Relaxed structures: amorphous Zr50Ti36Bi14 oxide

A learned potential made each cell by melting and quenching, and DFT then relaxed it at 0 K.

A cell of the glass, with its volume free (Bi4O64Ti12Zr17), relaxed in r2SCAN+rVV10:
97
Lattice="10.6746 0 0 0 10.6746 0 0 0 10.6746" pbc="T T T"
O 10.476 8.981 0.119
Zr 8.958 7.351 0.25
O 3.501 3.315 0.629
O 4.691 6.393 0.852
O 4.798 8.905 0.893
Ti 2.077 1.885 1.086
O 7.737 8.904 1.123
O 6.326 3.914 1.165
O 3.795 0.928 1.256
O 2.255 8.174 1.373
O 1.534 10.64 1.449
Ti 8.348 0.037 1.572
O 7.7 6.401 1.588
Ti 3.355 9.809 1.633
Zr 5.354 2.128 1.716
O 1.803 5.251 1.732
Ti 0.562 8.989 1.823
O 6.743 0.669 1.912
O 10.297 7.264 1.882
Zr 6.152 7.737 1.9
Zr 3.704 5.208 2.174
O 9.161 1.819 2.431
O 1.483 2.377 2.699
O 9.914 4.574 2.72
O 9.771 9.949 2.69
O 4.294 3.528 3.036
Bi 7.671 4.727 3.006
Ti 10.373 2.837 3.097
Zr 0.781 6.158 3.149
O 5.545 6.132 3.401
O 3.591 9.588 3.387
O 6.487 8.554 3.717
O 5.261 1.493 3.756
O 2.836 6.417 3.782
O 0.896 8.384 3.851
O 7.863 6.283 4.545
Bi 3.285 2.299 4.577
O 2.044 4.222 4.705
Zr 10.146 9.983 4.682
Ti 6.113 7.204 4.91
Bi 5.968 10.622 4.944
O 8.281 0.352 4.981
O 10.217 2.68 4.958
O 10.571 5.654 4.993
Zr 2.679 8.858 5.091
O 1.426 10.586 5.055
O 7.704 3.565 5.338
O 4.404 7.709 5.353
Zr 3.467 5.645 5.61
O 4.387 3.671 5.851
O 9.44 8.545 5.861
Zr 9.125 6.57 6.018
O 3.995 10.258 6.074
Zr 0.654 3.961 6.204
Zr 8.583 1.914 6.275
O 5.509 5.836 6.436
O 10.168 0.449 6.481
O 6.359 1.618 6.484
O 2.167 7.128 6.471
Zr 6.247 3.888 6.625
O 7.111 7.87 6.603
O 1.818 2.249 6.692
Ti 1.249 0.563 6.895
O 2.345 4.78 7.219
O 7.99 5.466 7.353
O 2.07 9.613 7.436
O 10.558 5.632 7.473
O 9.929 3.144 7.746
Zr 8.304 9.375 7.652
Ti 1.561 6.329 8.038
O 8.365 0.759 8.125
Zr 4.115 9.878 8.136
O 6.252 10.058 8.105
O 7.257 3.016 8.171
Zr 6.408 6.711 8.289
O 10.151 8.916 8.268
O 4.456 1.16 8.445
Ti 6.314 1.237 8.432
O 4.71 7.82 8.718
O 0.719 0.591 8.799
O 5.416 4.587 8.841
Ti 9.164 4.88 8.855
Bi 3.431 3.657 9.135
O 7.832 8.03 9.111
Ti 0.889 9.423 9.23
O 1.588 7.668 9.253
Zr 9.875 1.838 9.5
O 2.79 5.685 9.476
O 7.531 5.622 9.741
O 10.088 5.975 9.896
O 2.961 9.623 9.862
Ti 6.831 3.777 10.079
O 6.142 2.019 10.213
O 8.777 3.507 10.153
Zr 3.405 7.546 10.344
O 0.848 2.44 10.589
O 8.911 0.599 10.667

A cell of the glass, with its volume free (Bi6O67Ti12Zr17), relaxed in r2SCAN+rVV10:
102
Lattice="11.0013 0 0 0 11.0013 0 0 0 11.0013" pbc="T T T"
O 0.866 5.125 0.098
O 9.494 2.066 0.291
Zr 8.974 8.049 0.294
O 2.154 9.942 0.515
Ti 9.275 0.253 0.571
O 3.714 4.599 0.84
O 4.81 10.541 0.937
Bi 5.249 8.031 1.086
Ti 1.473 8.267 1.182
O 7.531 0.675 1.341
Zr 7.657 2.761 1.265
O 2.792 7.127 1.393
O 10.755 7.537 1.44
Zr 3.032 0.451 1.742
Zr 10.485 5.39 1.666
O 4.069 2.173 1.935
O 0.299 3.462 1.938
O 7.807 7.129 1.89
O 8.893 9.557 1.873
O 10.588 0.412 1.97
O 8.671 4.518 1.993
O 6.249 3.784 2.45
O 5.32 6.439 2.839
O 6.117 9.119 2.837
O 1.247 9.348 2.862
Bi 4.146 4.049 3.048
Ti 10.49 9.832 3.026
O 8.827 2.108 3.184
Zr 7.281 5.435 3.207
Ti 7.869 8.574 3.189
O 1.813 1.065 3.302
Zr 10.979 2.06 3.302
O 10.648 5.887 3.614
O 3.744 10.406 3.57
O 9.679 8.377 3.942
Zr 5.68 10.5 4.333
O 7.413 7.183 4.436
O 6.302 1.422 4.489
O 10.75 10.862 4.522
O 7.676 9.858 4.684
Zr 1.984 10.304 4.654
O 5.744 4.99 4.84
Zr 5.081 6.922 4.844
O 8.102 4.37 4.924
Zr 8.047 2.362 4.983
O 3.901 2.813 5.003
O 10.716 3.037 5.019
Ti 10.591 7.034 5.002
O 1.004 8.146 5.189
O 3.29 6.428 5.495
O 5.48 8.827 5.59
Ti 4.959 2.023 6.122
O 4.963 0.171 6.222
O 1.592 0.652 6.216
O 2.983 9.423 6.171
Zr 7.543 8.425 6.259
O 0.119 5.697 6.411
Ti 6.784 4.783 6.521
O 9.391 7.598 6.493
O 6.508 2.931 6.565
O 6.384 6.653 6.601
O 9.17 1.875 6.671
Zr 2.268 7.61 6.798
Zr 10.357 3.795 6.873
Bi 10.172 10.983 6.882
O 8.172 10.126 7.336
Bi 2.992 4.348 7.352
O 8.407 4.737 7.464
O 3.755 2.132 7.654
O 1.102 2.965 7.653
Zr 4.571 9.77 7.659
Ti 2.054 1.243 7.797
O 5.187 4.963 7.831
O 4.004 7.846 7.866
O 0.714 8.73 7.942
O 6.361 8.543 8.069
O 2.018 6.182 8.359
Bi 10.511 6.974 8.357
Ti 5.56 6.68 8.553
O 2.864 10.625 8.609
O 0.448 0.613 8.763
O 10.107 4.059 9.049
Ti 7.563 9.662 9.069
O 5.727 10.645 9.219
O 7.164 6.281 9.267
O 8.96 8.396 9.266
O 2.98 4.06 9.505
Ti 8.423 4.943 9.544
Zr 1.206 9.867 9.676
O 8.128 0.136 9.989
O 4.567 6.741 10.136
O 1.399 7.828 10.329
Bi 0.431 3.01 10.467
Zr 2.646 5.962 10.474
O 7.554 3.847 10.551
O 9.347 6.058 10.824
O 10.405 9.859 10.809
O 5.873 2.004 10.924
Zr 4.02 2.894 10.887
O 7.034 8.946 10.935
Ti 6.204 0.201 10.97
O 2.529 1.575 10.977

A cell of the glass, with its volume free (Bi4O66Ti13Zr17), relaxed in r2SCAN+rVV10:
100
Lattice="10.7734 0 0 0 10.7734 0 0 0 10.7734" pbc="T T T"
O 8.028 1.524 0.003
O 1.145 3.579 0.073
O 8.893 9.919 0.225
O 5.304 6.516 0.325
O 5.097 0.615 0.4
O 2.039 6.355 0.471
O 5.776 3.721 0.614
O 3.586 2.434 0.842
Zr 8.741 7.889 0.895
O 7.923 6.036 1.06
Bi 3.642 4.566 1.304
O 10.591 7.151 1.256
O 6.681 8.645 1.356
O 9.555 3.309 1.459
O 3.389 8.402 1.699
Ti 8.627 1.711 1.866
Ti 5.033 7.71 1.952
O 6.967 0.41 2.086
Zr 4.856 1.559 2.244
O 9.993 0.712 2.356
Zr 1.571 7.297 2.357
O 8.96 9.046 2.665
O 3.526 0.28 2.754
O 4.799 6.201 2.857
O 1.313 9.385 2.876
Bi 10.735 4.471 3.007
O 2.184 5.376 3.014
Ti 7.141 9.566 3.042
O 4.258 3.467 3.374
O 8.124 2.365 3.492
O 5.255 8.957 3.546
Ti 3.115 9.535 3.665
Zr 10.418 10.066 3.683
O 0.06 6.945 3.843
O 0.738 2.753 3.912
O 7.451 7.691 4.044
O 2.791 7.702 4.122
O 5.481 1.369 4.326
O 9.038 4.912 4.448
Zr 3.589 5.863 4.584
O 7.319 10.278 4.726
Zr 9.162 6.917 4.903
Ti 4.46 2.847 5.134
O 10.329 0.643 5.336
Zr 8.34 3.135 5.273
O 9.761 8.955 5.346
O 2.443 10.096 5.269
O 2.814 1.989 5.363
O 6.421 3.617 5.444
Ti 0.812 2.065 5.585
O 4.984 6.87 5.64
Zr 6.253 8.336 5.558
Ti 6.192 0.665 5.88
O 2.191 6.124 6.093
O 10.368 3.295 6.19
O 3.985 4.397 6.16
O 5.09 9.997 6.266
O 7.878 1.394 6.527
O 7.561 6.906 6.49
Bi 1.311 8.089 6.657
Ti 9.141 10.42 6.679
O 4.913 1.732 6.763
Zr 3.243 0.454 6.852
O 10.039 6.373 6.904
O 7.679 9.352 7.045
Bi 6.265 5.042 7.18
O 1.425 1.397 7.338
O 8.4 4.064 7.392
Ti 10.23 4.641 7.637
Zr 2.921 5.29 7.823
O 10.206 9.151 7.776
O 1.262 4.121 7.869
O 2.596 9.557 8.006
Zr 8.447 7.746 8.169
O 9.264 0.497 8.399
O 4.513 6.508 8.403
O 1.679 6.871 8.514
O 6.209 3.424 8.733
Zr 8.023 2.263 8.778
O 6.418 0.877 8.978
O 3.43 1.041 8.984
O 10.207 2.815 9.042
O 3.443 3.672 9.125
O 7.111 6.232 9.109
Zr 1.667 2.425 9.195
O 10.37 5.444 9.487
O 7.146 8.65 9.5
Ti 5.516 7.465 9.576
Zr 10.379 10.08 9.685
Zr 4.914 2.303 9.822
O 9.711 7.862 9.809
Zr 2.898 10.003 9.94
O 4.66 9.032 9.976
O 1.125 0.599 10.091
O 8.245 3.95 10.1
Ti 0.766 6.967 10.143
O 1.256 8.841 10.313
Ti 10.163 3.893 10.526
Zr 6.851 10.491 10.599
Ti 6.961 5.036 10.702
